Relaxed surfaces of Pd7In (I4/mmm)

Miller indices refer to the conventional cell with roughly a = 4.0 Å, c = 16.0 Å. A slab's termination, or an adsorbate's site, needn't be the most stable one. Unless it was free, the lattice is the bulk crystal's, which may come from another functional.

A (114) slab (4 In and 28 Pd atoms), relaxed in r2SCAN:
32
Lattice="5.5774 0 0 2.7887 9.6963 0 0 0 21.2067" pbc="T T F"
In 2.789 4.896 7.072
Pd 1.396 2.43 7.176
Pd 4.182 2.43 7.176
Pd 5.577 4.876 7.154
Pd 4.181 7.317 7.224
Pd 6.974 7.317 7.224
Pd 2.789 0.026 7.269
Pd 5.577 0.021 7.252
Pd 2.789 3.277 9.424
In 5.577 3.271 9.422
Pd 4.176 5.709 9.432
Pd 6.978 5.709 9.432
Pd 1.395 0.845 9.512
Pd 4.182 0.845 9.512
Pd 2.789 8.137 9.509
Pd 5.577 8.119 9.5
Pd 1.393 4.111 11.695
Pd 4.184 4.111 11.695
Pd 2.789 6.515 11.698
Pd 5.577 6.533 11.707
In 2.789 1.685 11.785
Pd 5.577 1.679 11.782
Pd 4.176 8.944 11.775
Pd 6.978 8.944 11.775
Pd 5.577 4.93 13.938
Pd 1.393 2.525 14.031
Pd 4.184 2.525 14.031
Pd 2.789 4.935 13.955
Pd 4.181 7.335 13.982
Pd 6.974 7.335 13.982
Pd 2.789 0.08 14.053
In 5.577 0.06 14.135

A (114) slab with O added as an adsorbate (4 In, 1 O and 28 Pd atoms), relaxed in r2SCAN with the first 16 atoms held:
33
Lattice="5.5774 0 0 2.7887 9.6963 0 0 0 21.2067" pbc="T T F"
In 2.789 4.896 5.822
Pd 1.396 2.43 5.926
Pd 4.182 2.43 5.926
Pd 5.577 4.876 5.904
Pd 2.789 0.026 6.019
Pd 5.577 0.021 6.002
Pd 4.181 7.317 5.974
Pd 6.974 7.317 5.974
Pd 2.789 3.277 8.174
In 5.577 3.271 8.172
Pd 4.176 5.709 8.182
Pd 6.978 5.709 8.182
Pd 5.577 8.119 8.25
Pd 1.395 0.845 8.262
Pd 4.182 0.845 8.262
Pd 2.789 8.137 8.259
Pd 1.374 4.118 10.448
Pd 2.778 6.515 10.449
In 2.77 1.689 10.521
Pd 5.546 1.691 10.524
Pd 4.16 4.147 10.495
Pd 5.563 6.535 10.458
Pd 4.167 8.947 10.519
Pd 6.975 8.923 10.545
Pd 4.152 7.349 12.711
Pd 2.778 0.085 12.787
Pd 1.364 2.474 12.777
Pd 4.164 2.488 12.77
Pd 2.806 4.861 12.772
Pd 5.503 4.884 12.756
Pd 6.948 7.391 12.762
In 5.577 0.07 12.889
O 6.947 5.714 13.832

A (114) slab with O added as an adsorbate (4 In, 1 O and 28 Pd atoms), relaxed in r2SCAN with the first 16 atoms held:
33
Lattice="5.5774 0 0 2.7887 9.6963 0 0 0 21.2067" pbc="T T F"
In 2.789 4.896 5.822
Pd 1.396 2.43 5.926
Pd 4.182 2.43 5.926
Pd 5.577 4.876 5.904
Pd 2.789 0.026 6.019
Pd 5.577 0.021 6.002
Pd 4.181 7.317 5.974
Pd 6.974 7.317 5.974
Pd 2.789 3.277 8.174
In 5.577 3.271 8.172
Pd 4.176 5.709 8.182
Pd 6.978 5.709 8.182
Pd 5.577 8.119 8.25
Pd 1.395 0.845 8.262
Pd 4.182 0.845 8.262
Pd 2.789 8.137 8.259
Pd 5.578 6.532 10.44
In 2.789 1.682 10.524
Pd 5.578 1.678 10.526
Pd 1.388 4.111 10.451
Pd 4.189 4.111 10.451
Pd 2.789 6.518 10.47
Pd 4.171 8.932 10.537
Pd 6.984 8.932 10.539
Pd 2.789 4.895 12.69
Pd 5.58 4.903 12.732
Pd 2.789 0.115 12.792
Pd 1.397 2.523 12.78
Pd 4.182 2.524 12.78
Pd 4.136 7.375 12.797
Pd 7.022 7.375 12.799
In 5.578 0.112 12.878
O 5.576 6.517 13.878
